Relaxed structures: Fm-3m LiI(100) on P-6m2 InSe(0001)

5 cells of LiI(100) on 6 of InSe(0001), with [011] along [11-20]; the film is strained by −0.9% and −4.6% in the plane and +2.1% along its normal. The learned potential PET-MAD placed the film on the substrate, for up to three pairs of terminations. DFT then relaxed up to 6 Å on each side of the interface, with the rest of the substrate held and the rest of the film rigid, and the same atoms of each slab alone.

The interface (35 I, 48 In, 35 Li and 48 Se atoms), relaxed in r2SCAN+rVV10:
166
Lattice="4.026 0 0 0 20.9196 0 0 0 67.2" pbc="T T F"
Se 0.005 0.007 7.378
Se 2.018 3.493 7.378
Se 0.005 6.98 7.378
Se 2.018 10.467 7.378
Se 0.005 13.953 7.378
Se 2.018 17.44 7.378
In 0.005 2.331 8.65
In 2.018 5.817 8.65
In 0.005 9.304 8.65
In 2.018 12.79 8.65
In 0.005 16.277 8.65
In 2.018 19.764 8.65
In 0 2.324 11.439
In 2.013 5.811 11.439
In 0 9.298 11.439
In 2.013 12.784 11.439
In 0 16.271 11.439
In 2.013 19.757 11.439
Se 0 0 12.707
Se 2.013 3.487 12.707
Se 0 6.973 12.707
Se 2.013 10.46 12.707
Se 0 13.946 12.707
Se 2.013 17.433 12.707
Se 2.013 1.162 15.829
Se 0 4.649 15.829
Se 2.013 8.135 15.829
Se 0 11.622 15.829
Se 2.013 15.109 15.829
Se 0 18.595 15.829
In 0 0 17.097
In 2.013 3.487 17.097
In 0 6.973 17.097
In 2.013 10.46 17.097
In 0 13.946 17.097
In 2.013 17.433 17.097
In 0 0 19.884
In 2.013 3.487 19.884
In 0 6.973 19.884
In 2.013 10.46 19.884
In 0 13.946 19.884
In 2.013 17.433 19.884
Se 2.013 1.162 21.153
Se 0 4.649 21.153
Se 2.013 8.135 21.153
Se 0 11.622 21.153
Se 2.013 15.109 21.153
Se 0 18.595 21.153
Se 0 0 24.274
Se 2.013 3.487 24.274
Se 0 6.973 24.274
Se 2.013 10.46 24.274
Se 0 13.946 24.274
Se 2.013 17.433 24.274
In 0 2.324 25.542
In 2.013 5.811 25.542
In 0 9.298 25.542
In 2.013 12.784 25.542
In 0 16.271 25.542
In 2.013 19.757 25.542
In 0 2.324 28.33
In 2.013 5.811 28.33
In 0 9.298 28.33
In 2.013 12.784 28.33
In 0 16.271 28.33
In 2.013 19.757 28.33
Se 0 0 29.598
Se 2.013 3.487 29.598
Se 0 6.973 29.598
Se 2.013 10.46 29.598
Se 0 13.946 29.598
Se 2.013 17.433 29.598
Se 2.013 1.162 32.719
Se 0 4.649 32.719
Se 2.013 8.135 32.719
Se 0 11.622 32.719
Se 2.013 15.109 32.719
Se 0 18.595 32.719
In 0 -0.001 33.976
In 2.013 3.491 33.974
In 0 6.97 33.967
In 2.013 10.462 33.989
In 0 13.943 33.991
In 2.013 17.439 33.996
In 2.013 3.506 36.744
In 4.022 6.945 36.732
In 4.021 0.003 36.753
In 2.012 10.446 36.782
In 4.022 13.925 36.791
In 2.012 17.448 36.797
Se 2.008 1.184 37.989
Se 0.001 4.64 38.025
Se 2.008 8.096 37.992
Se 2.009 15.109 38.042
Se 4.025 11.593 38.07
Se 4.025 18.62 38.068
I 2.07 4.696 41.546
I 2.074 13.069 41.52
I 2.075 17.238 41.529
I 2.085 0.483 41.668
I 2.082 8.908 41.653
Li 0.063 10.999 41.811
Li 0.063 15.155 41.82
Li 0.066 19.307 41.825
Li 0.068 2.596 41.864
Li 0.064 6.795 41.859
Li 2.074 4.697 44.545
Li 2.074 13.064 44.527
Li 2.075 17.244 44.545
Li 2.078 0.496 44.589
Li 2.075 8.898 44.58
I 0.063 2.61 44.702
I 0.062 6.785 44.698
I 0.063 10.994 44.693
I 0.061 15.153 44.67
I 0.064 19.315 44.699
I 2.074 0.512 47.725
Li 0.061 2.604 47.725
I 2.074 4.696 47.725
Li 0.061 6.788 47.725
I 2.074 8.88 47.725
Li 0.061 10.972 47.725
I 2.074 13.064 47.725
Li 0.061 15.156 47.725
I 2.074 17.248 47.725
Li 0.061 19.34 47.725
Li 2.074 0.512 50.774
I 0.061 2.604 50.774
Li 2.074 4.696 50.774
I 0.061 6.788 50.774
Li 2.074 8.88 50.774
I 0.061 10.972 50.774
Li 2.074 13.064 50.774
I 0.061 15.156 50.774
Li 2.074 17.248 50.774
I 0.061 19.34 50.774
I 2.074 0.512 53.823
Li 0.061 2.604 53.823
I 2.074 4.696 53.823
Li 0.061 6.788 53.823
I 2.074 8.88 53.823
Li 0.061 10.972 53.823
I 2.074 13.064 53.823
Li 0.061 15.156 53.823
I 2.074 17.248 53.823
Li 0.061 19.34 53.823
I 0.055 2.598 56.788
I 0.055 6.781 56.788
I 0.055 10.965 56.788
I 0.055 15.149 56.788
I 0.055 19.333 56.788
Li 2.07 0.51 56.972
Li 2.07 4.694 56.972
Li 2.07 8.878 56.972
Li 2.07 13.062 56.972
Li 2.07 17.246 56.972
Li 0.071 2.605 59.605
Li 0.071 6.789 59.605
Li 0.071 10.973 59.605
Li 0.071 15.157 59.605
Li 0.071 19.341 59.605
I 2.086 0.51 59.91
I 2.086 4.694 59.91
I 2.086 8.877 59.91
I 2.086 13.061 59.91
I 2.086 17.245 59.91

The strained slab of Fm-3m LiI(100) alone (35 I and 35 Li atoms), relaxed in r2SCAN+rVV10:
70
Lattice="4.026 0 0 0 20.9196 0 0 0 32" pbc="T T F"
I 2.08 0.51 6.856
I 2.081 4.694 6.858
I 2.08 8.877 6.867
I 2.083 13.063 6.864
I 2.081 17.246 6.864
Li 0.062 2.609 7.178
Li 0.063 6.799 7.185
Li 0.062 10.973 7.182
Li 0.07 15.161 7.183
Li 0.067 19.34 7.181
Li 2.074 0.507 9.78
Li 2.072 4.687 9.785
Li 2.07 8.875 9.806
Li 2.071 13.06 9.794
Li 2.073 17.244 9.803
I 0.061 2.594 9.987
I 0.06 6.777 9.989
I 0.06 10.963 9.99
I 0.06 15.147 9.991
I 0.06 19.332 9.989
I 2.073 0.512 12.959
Li 0.06 2.604 12.959
I 2.073 4.696 12.959
Li 0.06 6.788 12.959
I 2.073 8.88 12.959
Li 0.06 10.972 12.959
I 2.073 13.064 12.959
Li 0.06 15.155 12.959
I 2.073 17.247 12.959
Li 0.06 19.34 12.959
Li 2.073 0.512 16.008
I 0.06 2.604 16.008
Li 2.073 4.696 16.008
I 0.06 6.788 16.008
Li 2.073 8.88 16.008
I 0.06 10.972 16.008
Li 2.073 13.064 16.008
I 0.06 15.155 16.008
Li 2.073 17.247 16.008
I 0.06 19.34 16.008
I 2.073 0.512 19.056
Li 0.06 2.604 19.056
I 2.073 4.696 19.056
Li 0.06 6.788 19.056
I 2.073 8.88 19.056
Li 0.06 10.972 19.056
I 2.073 13.064 19.056
Li 0.06 15.155 19.056
I 2.073 17.247 19.056
Li 0.06 19.34 19.056
I 0.053 2.597 22.021
I 0.053 6.781 22.021
I 0.053 10.965 22.021
I 0.053 15.149 22.021
I 0.053 19.333 22.021
Li 2.068 0.51 22.206
Li 2.068 4.694 22.206
Li 2.068 8.878 22.206
Li 2.068 13.062 22.206
Li 2.068 17.246 22.206
Li 0.07 2.605 24.838
Li 0.07 6.789 24.838
Li 0.07 10.973 24.838
Li 0.07 15.157 24.838
Li 0.07 19.341 24.838
I 2.084 0.509 25.144
I 2.084 4.693 25.144
I 2.084 8.877 25.144
I 2.084 13.061 25.144
I 2.084 17.245 25.144
